Relaxed structures from a DFT study of the fcc Cu(111) / about 10 Å of melt-quenched W2B / fcc Cu(111) junction

They can include metastable forms and reference structures, such as a clean host or a free molecule. Learned potentials proposed many of the starting structures, and made any amorphous part.

The stack (B20Cu140W40), relaxed in r2SCAN under constraints:
200
Lattice="8.7585 0 0 2.1896 8.8493 0 0 0 42" pbc="T T F"
Cu 2.92 0 6.5
Cu 7.299 0 6.5
Cu 0.73 1.264 6.5
Cu 5.109 1.264 6.5
Cu 2.92 2.528 6.5
Cu 7.299 2.528 6.5
Cu 5.109 3.793 6.5
Cu 9.488 3.793 6.5
Cu 2.92 5.057 6.5
Cu 7.299 5.057 6.5
Cu 5.109 6.321 6.5
Cu 9.488 6.321 6.5
Cu 2.92 7.585 6.5
Cu 7.299 7.585 6.5
Cu 1.46 0 8.564
Cu 5.839 0 8.564
Cu 3.649 1.264 8.564
Cu 8.029 1.264 8.564
Cu 1.46 2.528 8.564
Cu 5.839 2.528 8.564
Cu 3.649 3.793 8.564
Cu 8.029 3.793 8.564
Cu 1.46 5.057 8.564
Cu 5.839 5.057 8.564
Cu 3.649 6.321 8.564
Cu 8.029 6.321 8.564
Cu 5.839 7.585 8.564
Cu 10.218 7.585 8.564
Cu 2.214 1.265 10.57
Cu 6.59 1.273 10.616
Cu 4.409 2.545 10.604
Cu 8.758 2.547 10.608
Cu 2.175 3.82 10.591
Cu 6.568 3.809 10.648
Cu 8.735 5.078 10.648
Cu 2.164 6.324 10.631
Cu 8.741 7.579 10.634
Cu 6.59 8.842 10.611
Cu 10.936 8.823 10.588
Cu 4.376 5.065 10.659
Cu 6.545 6.318 10.67
Cu 4.369 7.578 10.655
Cu 0.749 1.205 12.531
Cu 2.982 0.007 12.642
Cu 2.932 2.582 12.557
Cu 5.152 1.287 12.653
Cu 7.315 2.55 12.704
Cu 9.451 3.824 12.684
Cu 2.889 5.085 12.688
Cu 2.863 7.555 12.727
Cu 7.278 7.551 12.736
Cu 9.458 8.809 12.669
Cu 5.13 3.802 12.756
Cu 7.274 5.034 12.803
Cu 5.08 6.326 12.819
Cu 9.452 6.332 12.776
Cu 8.108 1.195 14.547
Cu 1.447 2.42 14.482
Cu 3.676 1.452 14.607
Cu 3.779 8.772 14.618
Cu 5.75 0.036 14.741
Cu 3.628 3.865 14.701
Cu 1.459 5.059 14.775
Cu 5.938 2.519 14.913
Cu 7.986 6.225 14.868
Cu 3.586 6.38 14.906
Cu 5.876 7.613 14.894
Cu 5.798 5.072 14.972
Cu 10.081 7.588 15.118
Cu 8.144 3.667 15.192
B 3.006 5.395 16.65
W 1.964 3.353 16.734
W 7.084 0.781 16.829
W 0.915 0.943 16.764
B 6.778 5.37 16.795
W 3.657 0.624 16.95
W 4.761 3.601 17.059
W 7.644 7.589 17.132
W 9.159 5.435 17.209
W 4.854 6.867 17.272
W 2.199 7.4 17.742
W 7.352 3.269 17.771
B 4.107 8.744 18.459
W 5.668 1.387 18.807
W 2.524 2.128 18.939
W 3.366 4.9 18.907
W 6.477 5.54 19.076
B 5.297 3.587 19.203
B 10.175 5.912 19.164
W 8.574 0.795 19.418
W 9.318 3.929 19.439
W 6.154 8.468 19.499
W 8.547 7.186 19.828
B 1.974 7.34 19.906
W 4.121 7.12 20.187
B 1.863 0.566 20.557
W 6.901 2.946 20.592
B 2.744 3.586 20.649
W 3.905 1.675 21.199
W 4.969 4.687 21.298
W 1.812 5.487 21.469
W 6.313 0.628 21.625
W 0.877 2.42 21.619
W 7.919 5.089 21.664
W 2.179 8.316 21.846
W 6.648 7.615 22.091
B 8.929 7.146 22.258
B 5.461 2.77 22.505
W 2.332 0.405 22.903
W 3.115 3.497 22.929
B 6.176 5.691 23.037
W 3.968 6.417 23.014
B 9.493 4.063 23.264
B 8.704 1.022 23.4
W 7.455 2.86 23.547
B 10.307 6.854 23.474
W 4.567 1.427 24.136
W 8.872 8.586 24.148
W 8.207 5.786 24.163
W 5.294 4.334 24.49
W 1.439 2.236 24.631
W 5.957 7.425 24.636
W 2.267 5.158 24.744
W 2.922 8.121 24.783
B 8.157 1.255 25.076
B 2.702 0.462 25.222
B 3.48 3.217 25.223
B 6.451 1.759 25.328
B 4.189 6.218 25.327
B 9.785 6.917 25.292
Cu 7.524 4.356 26.338
Cu 5.344 0.5 26.662
Cu 7.649 6.934 26.677
Cu 3.204 1.855 26.771
Cu 5.403 2.976 26.779
Cu 5.534 5.691 26.839
Cu 1.024 0.743 26.923
Cu 9.836 8.3 26.856
Cu 7.69 1.998 26.979
Cu 1.121 3.312 26.971
Cu 3.404 4.407 26.955
Cu 9.687 5.669 26.956
Cu 3.134 6.847 27.04
Cu 5.273 8.188 26.994
Cu 6.168 4.361 28.82
Cu 3.961 0.637 28.912
Cu 6.148 1.839 28.916
Cu 8.285 5.666 28.909
Cu 6.158 6.947 28.922
Cu 8.318 8.19 28.862
Cu 8.341 0.639 28.992
Cu 1.793 1.927 28.963
Cu 3.989 3.123 28.958
Cu 8.37 3.2 28.962
Cu 1.824 4.492 28.997
Cu 4.02 5.683 29.019
Cu 10.479 6.974 29.013
Cu 3.917 8.227 29.016
Cu 2.505 0.638 31.021
Cu 6.867 0.613 31.007
Cu 4.694 1.881 31.016
Cu 9.07 1.898 31.024
Cu 6.87 3.147 30.984
Cu 2.505 3.167 31.025
Cu 4.703 4.403 31.017
Cu 9.07 4.43 31.017
Cu 2.511 5.707 31.05
Cu 6.862 5.666 30.979
Cu 9.036 6.942 31.013
Cu 4.701 6.958 31.036
Cu 6.876 8.212 30.992
Cu 2.485 8.218 31.054
Cu 1.036 0.634 33.077
Cu 5.415 0.634 33.077
Cu 3.226 1.898 33.077
Cu 7.605 1.898 33.077
Cu 1.036 3.163 33.077
Cu 5.415 3.163 33.077
Cu 3.226 4.427 33.077
Cu 7.605 4.427 33.077
Cu 5.415 5.691 33.077
Cu 9.795 5.691 33.077
Cu 3.226 6.955 33.077
Cu 7.605 6.955 33.077
Cu 5.415 8.219 33.077
Cu 9.795 8.219 33.077
Cu 3.956 0.634 35.141
Cu 8.335 0.634 35.141
Cu 1.766 1.898 35.141
Cu 6.145 1.898 35.141
Cu 3.956 3.163 35.141
Cu 8.335 3.163 35.141
Cu 1.766 4.427 35.141
Cu 6.145 4.427 35.141
Cu 3.956 5.691 35.141
Cu 8.335 5.691 35.141
Cu 1.766 6.955 35.141
Cu 6.145 6.955 35.141
Cu 3.956 8.219 35.141
Cu 8.335 8.219 35.141

The stack (B20Cu140W40), relaxed in r2SCAN under constraints:
200
Lattice="8.7585 0 0 2.1896 8.8493 0 0 0 42" pbc="T T F"
Cu 2.92 0 6.5
Cu 7.299 0 6.5
Cu 0.73 1.264 6.5
Cu 5.109 1.264 6.5
Cu 2.92 2.528 6.5
Cu 7.299 2.528 6.5
Cu 5.109 3.793 6.5
Cu 9.488 3.793 6.5
Cu 2.92 5.057 6.5
Cu 7.299 5.057 6.5
Cu 5.109 6.321 6.5
Cu 9.488 6.321 6.5
Cu 2.92 7.585 6.5
Cu 7.299 7.585 6.5
Cu 1.46 0 8.564
Cu 5.839 0 8.564
Cu 3.649 1.264 8.564
Cu 8.029 1.264 8.564
Cu 1.46 2.528 8.564
Cu 5.839 2.528 8.564
Cu 3.649 3.793 8.564
Cu 8.029 3.793 8.564
Cu 1.46 5.057 8.564
Cu 5.839 5.057 8.564
Cu 3.649 6.321 8.564
Cu 8.029 6.321 8.564
Cu 5.839 7.585 8.564
Cu 10.218 7.585 8.564
Cu 0.001 0.002 10.628
Cu 4.387 0.008 10.609
Cu 2.184 1.271 10.608
Cu 6.57 1.266 10.635
Cu 4.38 2.52 10.639
Cu 8.754 2.548 10.62
Cu 2.194 3.781 10.616
Cu 6.559 3.796 10.626
Cu 4.374 5.041 10.62
Cu 8.755 5.067 10.637
Cu 2.179 6.315 10.639
Cu 6.563 6.33 10.607
Cu 4.365 7.577 10.597
Cu 8.768 7.59 10.633
Cu 5.081 6.293 12.644
Cu 5.102 8.826 12.614
Cu 5.134 1.242 12.731
Cu 0.73 1.294 12.664
Cu 2.923 2.494 12.709
Cu 7.292 2.538 12.692
Cu 5.089 3.753 12.729
Cu 9.53 3.818 12.684
Cu 2.895 5.03 12.692
Cu 7.267 5.067 12.68
Cu 2.886 7.575 12.691
Cu 7.303 7.597 12.668
Cu 9.516 8.848 12.719
Cu 9.468 6.349 12.752
Cu 8.143 3.856 14.648
Cu 1.471 0.018 14.657
Cu 3.654 1.15 14.735
Cu 8.071 1.267 14.736
Cu 3.591 6.305 14.67
Cu 5.823 7.559 14.654
Cu 1.501 2.55 14.821
Cu 3.571 3.759 14.815
Cu 5.725 5.012 14.766
Cu 7.903 6.328 14.767
Cu 8.17 8.809 14.818
Cu 5.87 2.496 14.903
Cu 1.425 5.312 14.873
Cu 10.401 7.851 15.666
B 8.466 2.544 16.261
B 6.322 6.271 16.38
W 4.261 7.501 16.807
W 4.12 2.322 16.945
W 6.953 4.064 16.9
B 2.301 6.118 16.9
W 6.787 8.529 16.979
W 1.227 1.189 17.143
W 1.328 3.997 17.113
W 4.245 4.927 17.234
W 8.747 6.421 17.189
W 6.858 1.091 17.334
B 8.375 2.638 17.984
W 2.059 7.96 18.368
W 6.405 6.221 18.667
B 4.806 1.279 18.773
W 2.737 0.144 19.02
B 4.124 6.729 19.025
W 5.938 3.196 19.207
W 2.959 2.809 19.269
B 4.364 4.873 19.346
B 8.947 6.601 19.312
W 8.402 4.356 19.372
W 2.151 5.418 19.392
W 8.368 8.673 19.732
W 8.662 1.458 19.867
B 6.539 5.149 20.666
W 5.8 7.365 20.845
W 3.073 7.714 20.905
B 2.062 1.197 21.064
W 4.596 1.502 21.256
W 1.151 3.479 21.308
W 4.329 4.418 21.443
W 8.639 6.158 21.423
B 6.893 1.191 21.469
W 7.177 3.411 21.861
B 4.158 6.486 22.49
B 10.097 7.611 22.536
W 0.268 1.005 22.624
W 7.993 8.351 22.806
W 2.11 5.499 22.85
W 6.262 5.831 22.905
W 5.089 8.572 22.904
W 2.788 2.501 23.006
B 2.993 7.668 23.18
W 6.839 1.772 23.88
B 7.137 4.078 24.104
W 4.864 3.733 24.226
W 9.369 3.356 24.388
W 8.372 5.912 24.542
B 2.761 4.267 24.695
W 10.217 7.916 24.737
W 4.535 1.211 24.815
W 4.025 6.42 24.773
W 1.801 0.529 25.001
B 8.523 1.313 25.133
W 6.429 7.594 25.117
B 6.156 5.332 25.162
B 1.738 5.572 25.199
B 2.77 2.615 25.293
Cu 7.117 3.649 26.226
Cu 6.902 1.13 26.589
Cu 9.295 2.424 26.869
Cu 2.712 3.927 26.891
Cu 9.214 4.92 26.907
Cu 4.889 5.099 26.912
Cu 4.965 2.631 27.001
Cu 2.545 6.417 26.985
Cu 8.997 7.465 26.974
Cu 2.805 1.411 27.145
Cu 7.033 6.106 27.094
Cu 4.718 7.695 27.099
Cu 2.481 8.844 27.069
Cu 4.808 0.024 27.216
Cu 7.717 2.53 28.797
Cu 7.63 0.001 29.013
Cu 1.156 1.278 29.048
Cu 1.204 3.77 28.991
Cu 5.603 3.875 29.018
Cu 3.366 5.114 28.999
Cu 9.891 6.305 29.047
Cu 5.556 1.335 29.087
Cu 3.416 2.633 29.114
Cu 7.783 5.002 29.073
Cu 5.525 6.362 29.074
Cu 7.694 7.544 29.134
Cu 3.287 7.623 29.119
Cu 3.328 0.045 29.172
Cu 6.248 0.019 31.13
Cu 8.431 1.279 31.069
Cu 1.892 2.541 31.121
Cu 6.29 2.571 31.094
Cu 4.102 3.842 31.133
Cu 8.474 3.776 31.09
Cu 1.898 5.058 31.102
Cu 6.285 5.085 31.121
Cu 4.067 6.342 31.126
Cu 8.461 6.317 31.146
Cu 10.612 7.602 31.13
Cu 1.859 0.025 31.159
Cu 4.083 1.304 31.151
Cu 6.25 7.603 31.168
Cu 0.423 0.022 33.184
Cu 4.802 0.022 33.184
Cu 2.613 1.286 33.184
Cu 6.992 1.286 33.184
Cu 4.802 2.551 33.184
Cu 9.182 2.551 33.184
Cu 2.613 3.815 33.184
Cu 6.992 3.815 33.184
Cu 4.802 5.079 33.184
Cu 9.182 5.079 33.184
Cu 2.613 6.343 33.184
Cu 6.992 6.343 33.184
Cu 4.802 7.607 33.184
Cu 9.182 7.607 33.184
Cu 3.343 0.022 35.249
Cu 7.722 0.022 35.249
Cu 1.153 1.286 35.249
Cu 5.532 1.286 35.249
Cu 3.343 2.551 35.249
Cu 7.722 2.551 35.249
Cu 1.153 3.815 35.249
Cu 5.532 3.815 35.249
Cu 3.343 5.079 35.249
Cu 7.722 5.079 35.249
Cu 5.532 6.343 35.249
Cu 9.912 6.343 35.249
Cu 3.343 7.607 35.249
Cu 7.722 7.607 35.249

The stack (B20Cu140W40), relaxed in r2SCAN under constraints:
200
Lattice="8.7585 0 0 2.1896 8.8493 0 0 0 42" pbc="T T F"
Cu 2.92 0 6.5
Cu 7.299 0 6.5
Cu 0.73 1.264 6.5
Cu 5.109 1.264 6.5
Cu 2.92 2.528 6.5
Cu 7.299 2.528 6.5
Cu 5.109 3.793 6.5
Cu 9.488 3.793 6.5
Cu 2.92 5.057 6.5
Cu 7.299 5.057 6.5
Cu 5.109 6.321 6.5
Cu 9.488 6.321 6.5
Cu 2.92 7.585 6.5
Cu 7.299 7.585 6.5
Cu 1.46 0 8.564
Cu 5.839 0 8.564
Cu 3.649 1.264 8.564
Cu 8.029 1.264 8.564
Cu 1.46 2.528 8.564
Cu 5.839 2.528 8.564
Cu 3.649 3.793 8.564
Cu 8.029 3.793 8.564
Cu 1.46 5.057 8.564
Cu 5.839 5.057 8.564
Cu 3.649 6.321 8.564
Cu 8.029 6.321 8.564
Cu 5.839 7.585 8.564
Cu 10.218 7.585 8.564
Cu 0.008 0.031 10.617
Cu 2.173 1.299 10.621
Cu 6.558 1.283 10.611
Cu 4.348 2.539 10.642
Cu 8.756 2.557 10.65
Cu 6.551 3.809 10.64
Cu 4.353 5.045 10.607
Cu 2.192 6.316 10.63
Cu 6.584 6.302 10.594
Cu 4.39 7.59 10.576
Cu 8.796 7.586 10.583
Cu 6.573 8.845 10.586
Cu 2.16 3.789 10.697
Cu 8.758 5.043 10.684
Cu 7.286 0.03 12.643
Cu 2.889 0.061 12.588
Cu 5.117 6.278 12.579
Cu 2.967 7.603 12.618
Cu 7.378 7.556 12.564
Cu 5.047 1.235 12.652
Cu 0.71 1.315 12.736
Cu 7.291 2.558 12.67
Cu 5.075 3.803 12.707
Cu 2.893 5.038 12.739
Cu 9.514 6.298 12.7
Cu 2.874 2.515 12.841
Cu 7.301 5.06 12.782
Cu 9.495 3.801 12.973
Cu 5.882 7.632 14.377
Cu 5.786 2.436 14.612
Cu 10.304 7.637 14.574
Cu 1.532 0.08 14.744
Cu 7.936 1.3 14.734
Cu 3.723 6.311 14.672
Cu 7.951 8.834 14.724
Cu 3.667 3.779 14.815
Cu 8.102 6.381 14.849
Cu 7.916 3.773 14.925
Cu 5.874 5.203 14.932
Cu 3.624 1.269 15.06
Cu 1.368 2.664 15.374
Cu 1.495 5.262 15.53
B 0.141 0.549 16.359
B 3.323 2.743 16.673
W 2.981 7.452 16.834
W 5.601 7.613 16.777
W 9.218 8.056 16.847
W 5.793 3.458 16.881
W 3.717 5.014 17.101
W 8.099 5.094 17.131
W 5.087 0.856 17.33
W 2.087 1.027 17.436
W 7.951 2.118 17.454
B 5.915 5.547 17.632
W 1.453 3.659 18.045
W 10.183 6.321 18.81
W 7.318 6.961 18.829
B 6.105 2.287 18.869
W 3.869 2.799 18.927
W 4.506 6.566 19.109
B 3.059 4.864 19.314
W 6.697 0.255 19.442
W 6.496 4.376 19.505
W 2.868 8.662 19.56
B 1.833 1.77 19.653
W 3.497 0.099 19.787
W 8.274 2.384 20.078
B 8.848 7.17 20.311
B 2.825 6.22 20.67
B 6.147 6.349 20.719
W 1.771 3.778 20.792
B 3.191 2.041 20.907
W 5.481 2.033 21.084
W 4.427 4.724 21.164
W 8.508 5.34 21.26
W 7.443 8.062 21.735
W 10.299 7.785 21.819
W 4.454 7.399 21.893
W 1.345 1.171 21.964
B 3.625 0.752 22.098
B 7.005 0.856 22.233
W 7.788 3.054 22.667
B 5.615 3.543 22.685
W 3.427 2.929 22.916
W 6.43 5.65 22.881
W 2.211 5.474 22.959
B 8.682 6.692 23.161
B 8.79 8.435 23.536
B 3.144 7.991 23.552
W 5.429 1.455 23.902
W 8.406 0.89 24.038
W 2.827 0.479 24.342
W 8.5 4.954 24.518
W 4.275 6.401 24.636
W 6.914 7.525 24.608
W 1.424 2.906 24.677
B 3.354 4.273 24.708
W 5.647 4.03 24.821
W 10.128 7.255 24.857
B 7.776 2.838 25.014
B 3.787 2.554 25.171
B 2.013 5.183 25.259
Cu 0.694 0.16 26.499
Cu 7.179 1.402 26.46
Cu 5.002 0.198 26.747
Cu 5.1 7.804 26.729
Cu 2.783 1.517 26.797
Cu 2.965 3.986 26.83
Cu 5.069 2.652 26.943
Cu 7.277 3.964 26.858
Cu 9.521 5.235 26.948
Cu 7.359 6.445 26.85
Cu 2.87 6.544 26.923
Cu 9.3 2.637 27.012
Cu 5.123 5.337 26.998
Cu 9.347 7.889 27.086
Cu 3.62 0.229 28.866
Cu 8.059 0.262 28.91
Cu 5.853 1.423 28.885
Cu 1.448 1.453 28.94
Cu 3.64 7.813 28.878
Cu 3.622 2.725 28.952
Cu 7.962 2.729 28.998
Cu 1.443 3.973 28.958
Cu 5.806 3.987 28.959
Cu 7.999 5.241 28.957
Cu 3.6 5.26 28.971
Cu 10.183 6.541 29
Cu 5.81 6.562 28.968
Cu 7.942 7.793 29.003
Cu 2.171 0.2 30.993
Cu 6.558 0.205 31.001
Cu 4.36 1.46 30.988
Cu 8.742 1.472 31.017
Cu 2.164 2.726 31.022
Cu 6.522 2.726 31.021
Cu 4.345 3.994 31.02
Cu 8.725 3.996 31.025
Cu 2.148 5.256 31.028
Cu 6.527 5.265 31.013
Cu 4.334 6.53 31.007
Cu 8.716 6.526 31.026
Cu 2.17 7.8 31.002
Cu 6.522 7.804 31.029
Cu 0.694 0.212 33.072
Cu 5.074 0.212 33.072
Cu 2.884 1.476 33.072
Cu 7.263 1.476 33.072
Cu 0.694 2.74 33.072
Cu 5.074 2.74 33.072
Cu 2.884 4.004 33.072
Cu 7.263 4.004 33.072
Cu 5.074 5.268 33.072
Cu 9.453 5.268 33.072
Cu 2.884 6.533 33.072
Cu 7.263 6.533 33.072
Cu 5.074 7.797 33.072
Cu 9.453 7.797 33.072
Cu 3.614 0.212 35.136
Cu 7.993 0.212 35.136
Cu 1.424 1.476 35.136
Cu 5.803 1.476 35.136
Cu 3.614 2.74 35.136
Cu 7.993 2.74 35.136
Cu 1.424 4.004 35.136
Cu 5.803 4.004 35.136
Cu 3.614 5.268 35.136
Cu 7.993 5.268 35.136
Cu 5.803 6.533 35.136
Cu 10.183 6.533 35.136
Cu 3.614 7.797 35.136
Cu 7.993 7.797 35.136

One of the parted halves (B20Cu98W40), relaxed in r2SCAN with the first 28 atoms held:
158
Lattice="8.7585 0 0 2.1896 8.8493 0 0 0 42" pbc="T T F"
Cu 1.036 0.634 33.077
Cu 5.415 0.634 33.077
Cu 3.226 1.898 33.077
Cu 7.605 1.898 33.077
Cu 1.036 3.163 33.077
Cu 5.415 3.163 33.077
Cu 3.226 4.427 33.077
Cu 7.605 4.427 33.077
Cu 5.415 5.691 33.077
Cu 9.795 5.691 33.077
Cu 3.226 6.955 33.077
Cu 7.605 6.955 33.077
Cu 5.415 8.219 33.077
Cu 9.795 8.219 33.077
Cu 3.956 0.634 35.141
Cu 8.335 0.634 35.141
Cu 1.766 1.898 35.141
Cu 6.145 1.898 35.141
Cu 3.956 3.163 35.141
Cu 8.335 3.163 35.141
Cu 1.766 4.427 35.141
Cu 6.145 4.427 35.141
Cu 3.956 5.691 35.141
Cu 8.335 5.691 35.141
Cu 1.766 6.955 35.141
Cu 6.145 6.955 35.141
Cu 3.956 8.219 35.141
Cu 8.335 8.219 35.141
Cu 0.68 1.197 12.392
Cu 2.889 2.584 12.471
Cu 5.103 1.27 12.64
Cu 5.131 8.845 12.575
Cu 9.353 8.763 12.583
Cu 7.26 2.516 12.715
Cu 9.378 3.829 12.652
Cu 2.801 5.084 12.73
Cu 5.06 3.776 12.836
Cu 2.739 7.545 12.78
Cu 7.194 7.489 12.824
Cu 9.347 6.315 12.906
Cu 7.189 4.967 12.966
Cu 4.977 6.307 12.991
Cu 8.084 1.058 14.447
Cu 1.391 2.4 14.386
Cu 3.784 8.776 14.509
Cu 3.631 1.468 14.571
Cu 5.694 0.017 14.717
Cu 3.551 3.886 14.707
Cu 1.369 5.001 14.789
Cu 5.915 2.49 14.891
Cu 5.828 7.596 14.942
Cu 7.89 6.14 14.954
Cu 3.465 6.427 14.981
Cu 5.696 5.037 15.078
Cu 9.949 7.528 15.214
Cu 8.136 3.521 15.294
W 0.882 0.881 16.664
W 1.932 3.272 16.711
B 2.977 5.333 16.653
W 7.046 0.807 16.784
B 6.77 5.37 16.823
W 3.622 0.615 16.93
W 4.681 3.438 17.052
W 7.635 7.579 17.139
W 9.146 5.385 17.224
W 4.831 6.816 17.276
W 7.296 3.254 17.803
W 2.154 7.365 17.754
B 4.057 8.677 18.368
W 5.634 1.337 18.807
W 3.314 4.844 18.879
W 2.383 2.057 18.961
W 6.425 5.51 19.075
B 5.244 3.545 19.2
B 10.139 5.889 19.187
W 8.532 0.767 19.391
W 9.279 3.894 19.453
W 6.084 8.446 19.484
W 8.487 7.171 19.829
B 1.907 7.338 19.913
W 4.051 7.083 20.166
B 1.789 0.535 20.614
W 6.849 2.918 20.597
B 2.678 3.549 20.643
W 3.848 1.648 21.19
W 4.907 4.663 21.288
W 1.757 5.466 21.468
W 6.265 0.609 21.631
W 0.807 2.4 21.638
W 7.856 5.074 21.658
W 2.139 8.303 21.845
W 6.59 7.602 22.084
B 8.875 7.128 22.258
B 5.404 2.749 22.506
W 2.285 0.39 22.92
W 3.061 3.472 22.925
B 6.118 5.678 23.027
W 3.912 6.396 23.009
B 9.438 4.042 23.272
B 8.654 1.004 23.405
B 10.255 6.836 23.473
W 7.4 2.839 23.556
W 4.519 1.411 24.148
W 8.153 5.769 24.151
W 8.821 8.568 24.151
W 5.244 4.323 24.486
W 1.389 2.217 24.642
W 5.904 7.405 24.634
W 2.211 5.137 24.743
W 2.872 8.098 24.784
B 8.109 1.229 25.076
B 2.652 0.443 25.238
B 3.431 3.204 25.219
B 6.409 1.733 25.337
B 4.139 6.193 25.326
B 9.728 6.897 25.294
Cu 7.507 4.349 26.338
Cu 5.325 0.497 26.682
Cu 7.632 6.929 26.659
Cu 3.185 1.848 26.77
Cu 5.389 2.971 26.782
Cu 5.517 5.686 26.83
Cu 1.01 0.721 26.927
Cu 3.391 4.408 26.943
Cu 9.814 8.29 26.857
Cu 7.681 1.994 26.971
Cu 1.113 3.309 26.973
Cu 9.673 5.669 26.971
Cu 3.126 6.849 27.05
Cu 5.274 8.185 27.005
Cu 6.162 4.358 28.816
Cu 3.952 0.636 28.92
Cu 6.142 1.836 28.916
Cu 8.277 5.663 28.918
Cu 6.152 6.939 28.921
Cu 8.308 8.184 28.866
Cu 8.333 0.635 28.99
Cu 1.784 1.922 28.962
Cu 3.98 3.122 28.953
Cu 8.361 3.196 28.958
Cu 1.818 4.488 28.998
Cu 4.013 5.678 29.018
Cu 10.472 6.973 29.019
Cu 3.912 8.222 29.024
Cu 2.501 0.637 31.024
Cu 6.863 0.611 31.007
Cu 4.691 1.881 31.016
Cu 9.066 1.897 31.023
Cu 6.866 3.145 30.983
Cu 2.501 3.165 31.024
Cu 4.699 4.401 31.015
Cu 9.066 4.427 31.017
Cu 6.857 5.664 30.982
Cu 9.032 6.94 31.017
Cu 4.698 6.955 31.037
Cu 6.871 8.21 30.993
Cu 2.508 5.704 31.05
Cu 2.48 8.217 31.057

One of the parted halves (Cu56), relaxed in r2SCAN with the first 28 atoms held:
56
Lattice="8.7585 0 0 2.1896 8.8493 0 0 0 42" pbc="T T F"
Cu 2.92 0 6.5
Cu 7.299 0 6.5
Cu 0.73 1.264 6.5
Cu 5.109 1.264 6.5
Cu 2.92 2.528 6.5
Cu 7.299 2.528 6.5
Cu 5.109 3.793 6.5
Cu 9.488 3.793 6.5
Cu 2.92 5.057 6.5
Cu 7.299 5.057 6.5
Cu 5.109 6.321 6.5
Cu 9.488 6.321 6.5
Cu 2.92 7.585 6.5
Cu 7.299 7.585 6.5
Cu 1.46 0 8.564
Cu 5.839 0 8.564
Cu 3.649 1.264 8.564
Cu 8.029 1.264 8.564
Cu 1.46 2.528 8.564
Cu 5.839 2.528 8.564
Cu 3.649 3.793 8.564
Cu 8.029 3.793 8.564
Cu 1.46 5.057 8.564
Cu 5.839 5.057 8.564
Cu 3.649 6.321 8.564
Cu 8.029 6.321 8.564
Cu 5.839 7.585 8.564
Cu 10.218 7.585 8.564
Cu 4.375 0 10.618
Cu 8.754 0.001 10.618
Cu 2.185 1.265 10.619
Cu 6.564 1.265 10.617
Cu 4.374 2.528 10.619
Cu 8.754 2.529 10.619
Cu 2.185 3.793 10.619
Cu 6.564 3.792 10.619
Cu 4.374 5.057 10.618
Cu 8.754 5.057 10.619
Cu 2.185 6.321 10.618
Cu 6.564 6.321 10.618
Cu 4.375 7.585 10.618
Cu 8.754 7.585 10.618
Cu 0.724 1.262 12.659
Cu 5.103 1.261 12.659
Cu 2.914 2.526 12.661
Cu 7.293 2.526 12.659
Cu 5.103 3.79 12.659
Cu 9.483 3.791 12.662
Cu 2.914 5.055 12.659
Cu 7.293 5.055 12.66
Cu 5.104 6.319 12.658
Cu 9.483 6.318 12.66
Cu 2.913 7.583 12.658
Cu 7.294 7.583 12.658
Cu 5.103 8.848 12.657
Cu 9.483 8.847 12.658
